Relaxed surfaces of CuGe6Ga3Ni2Y6Lu6 (P21/m)

Miller indices refer to the conventional cell with roughly a = 8.2 Å, b = 12.0 Å, c = 10.7 Å, beta = 90.1°. A slab's termination, or an adsorbate's site, needn't be the most stable one. Unless it was free, the lattice is the bulk crystal's, which may come from another functional.

A (001) slab with H added as an adsorbate (Cu4Ga12Ge24HLu24Ni8Y24), relaxed in RPBE with the first 72 atoms held:
97
Lattice="8.2993 0 0 0 12.2353 0 0 0 34.4828" pbc="T T F"
Y 3.084 1.062 6.542
Y 7.276 1.067 6.544
Y 3.084 5.055 6.542
Y 7.276 5.05 6.544
Y 3.16 9.177 6.532
Y 7.2 9.177 6.522
Ge 5.175 3.059 7.017
Ge 5.174 7.097 7.07
Ga 1.034 7.17 7.119
Ga 1.034 11.183 7.119
Ge 5.174 11.256 7.07
Cu 1.029 3.059 7.317
Ni 5.197 1.011 8.66
Ni 5.197 5.107 8.66
Ge 1.021 1.039 8.806
Ge 1.021 5.079 8.806
Ga 1.018 9.177 8.795
Ge 5.187 9.177 8.833
Lu 3.343 3.059 9.394
Lu 7.023 3.059 9.407
Lu 7.17 7.067 9.445
Lu 7.17 11.286 9.445
Lu 3.194 7.051 9.521
Lu 3.194 11.302 9.521
Lu 5.13 0.912 11.687
Lu 5.13 5.206 11.687
Lu 1.167 0.926 11.774
Lu 1.167 5.191 11.774
Lu 1.299 9.177 11.775
Lu 5.011 9.177 11.814
Ge 3.138 3.059 12.377
Ga 7.315 3.059 12.381
Ge 7.311 7.182 12.399
Ge 7.311 11.171 12.399
Ni 3.135 7.129 12.452
Ni 3.135 11.224 12.452
Ga 7.303 1.051 14.042
Ga 7.303 5.067 14.042
Cu 7.296 9.177 13.981
Ge 3.154 0.944 14.106
Ge 3.154 5.173 14.106
Ge 3.161 9.177 14.12
Y 1.132 3.059 14.789
Y 5.174 3.059 14.772
Y 1.047 7.185 14.781
Y 5.251 7.163 14.797
Y 1.047 11.168 14.781
Y 5.251 11.19 14.797
Y 3.112 1.045 17.185
Y 7.316 1.067 17.201
Y 3.112 5.073 17.185
Y 7.316 5.051 17.201
Y 3.189 9.177 17.211
Y 7.231 9.177 17.194
Ge 5.202 3.059 17.863
Ge 5.209 7.062 17.877
Ga 1.06 7.168 17.941
Ga 1.06 11.185 17.941
Ge 5.209 11.291 17.877
Cu 1.067 3.059 18.001
Ni 5.228 1.011 19.53
Ni 5.228 5.107 19.53
Ge 1.052 1.065 19.584
Ge 1.052 5.053 19.584
Ga 1.048 9.177 19.602
Ge 5.225 9.177 19.606
Lu 3.353 3.059 20.168
Lu 7.064 3.059 20.208
Lu 7.196 7.044 20.209
Lu 7.196 11.309 20.209
Lu 3.233 7.03 20.296
Lu 3.233 11.323 20.296
Lu 5.162 0.939 22.461
Lu 1.171 0.958 22.533
Lu 1.171 5.16 22.533
Lu 5.162 5.179 22.461
Lu 1.356 9.177 22.53
Lu 5.065 9.177 22.599
Ge 3.156 3.059 23.132
Ga 7.334 3.059 23.196
Ge 7.342 7.181 23.207
Ge 7.342 11.172 23.207
Ni 3.165 7.126 23.298
Ni 3.165 11.227 23.298
Cu 7.258 9.177 24.708
Ge 3.152 0.994 24.897
Ga 7.302 1.038 24.881
Ge 3.152 5.124 24.897
Ga 7.302 5.08 24.881
Ge 3.159 9.177 24.926
Y 5.185 3.059 25.441
Y 5.182 7.139 25.411
Y 1.079 7.203 25.425
Y 1.079 11.15 25.425
Y 5.182 11.214 25.411
Y 1.132 3.059 25.457
H 8.251 9.177 26.046

A (001) slab with NH added as an adsorbate (Cu4Ga12Ge24HLu24NNi8Y24), relaxed in RPBE with the first 72 atoms held:
98
Lattice="8.2993 0 0 0 12.2353 0 0 0 34.4828" pbc="T T F"
Y 3.084 1.062 6.542
Y 7.276 1.067 6.544
Y 3.084 5.055 6.542
Y 7.276 5.05 6.544
Y 3.16 9.177 6.532
Y 7.2 9.177 6.522
Ge 5.175 3.059 7.017
Ge 5.174 7.097 7.07
Ga 1.034 7.17 7.119
Ga 1.034 11.183 7.119
Ge 5.174 11.256 7.07
Cu 1.029 3.059 7.317
Ni 5.197 1.011 8.66
Ni 5.197 5.107 8.66
Ge 1.021 1.039 8.806
Ge 1.021 5.079 8.806
Ga 1.018 9.177 8.795
Ge 5.187 9.177 8.833
Lu 3.343 3.059 9.394
Lu 7.023 3.059 9.407
Lu 7.17 7.067 9.445
Lu 7.17 11.286 9.445
Lu 3.194 7.051 9.521
Lu 3.194 11.302 9.521
Lu 5.13 0.912 11.687
Lu 5.13 5.206 11.687
Lu 1.167 0.926 11.774
Lu 1.167 5.191 11.774
Lu 1.299 9.177 11.775
Lu 5.011 9.177 11.814
Ge 3.138 3.059 12.377
Ga 7.315 3.059 12.381
Ge 7.311 7.182 12.399
Ge 7.311 11.171 12.399
Ni 3.135 7.129 12.452
Ni 3.135 11.224 12.452
Ga 7.303 1.051 14.042
Ga 7.303 5.067 14.042
Cu 7.296 9.177 13.981
Ge 3.154 0.944 14.106
Ge 3.154 5.173 14.106
Ge 3.161 9.177 14.12
Y 1.132 3.059 14.789
Y 5.174 3.059 14.772
Y 1.047 7.185 14.781
Y 5.251 7.163 14.797
Y 1.047 11.168 14.781
Y 5.251 11.19 14.797
Y 3.112 1.045 17.185
Y 7.316 1.067 17.201
Y 3.112 5.073 17.185
Y 7.316 5.051 17.201
Y 3.189 9.177 17.211
Y 7.231 9.177 17.194
Ge 5.202 3.059 17.863
Ge 5.209 7.062 17.877
Ga 1.06 7.168 17.941
Ga 1.06 11.185 17.941
Ge 5.209 11.291 17.877
Cu 1.067 3.059 18.001
Ni 5.228 1.011 19.53
Ni 5.228 5.107 19.53
Ge 1.052 1.065 19.584
Ge 1.052 5.053 19.584
Ga 1.048 9.177 19.602
Ge 5.225 9.177 19.606
Lu 3.353 3.059 20.168
Lu 7.064 3.059 20.208
Lu 7.196 7.044 20.209
Lu 7.196 11.309 20.209
Lu 3.233 7.03 20.296
Lu 3.233 11.323 20.296
Lu 1.191 0.969 22.538
Lu 5.164 0.953 22.458
Lu 1.19 5.205 22.545
Lu 5.165 5.22 22.466
Lu 1.346 9.159 22.573
Lu 5.009 9.155 22.58
Ga 7.343 3.038 23.165
Ge 3.172 3.1 23.15
Ge 7.337 7.2 23.158
Ge 7.332 11.172 23.215
Ni 3.164 7.123 23.294
Ni 3.167 11.225 23.323
Cu 7.33 9.262 24.69
Ga 7.327 5.019 24.805
Ge 3.186 1.035 24.9
Ga 7.328 1.049 24.892
Ge 3.187 5.187 24.895
Ge 3.185 9.102 24.977
Y 1.177 11.218 25.393
Y 5.184 11.224 25.392
Y 1.158 3.081 25.458
Y 5.201 3.082 25.45
Y 0.908 7.219 25.589
Y 5.452 7.21 25.591
N 7.329 8.223 26.443
H 7.327 8.736 27.336
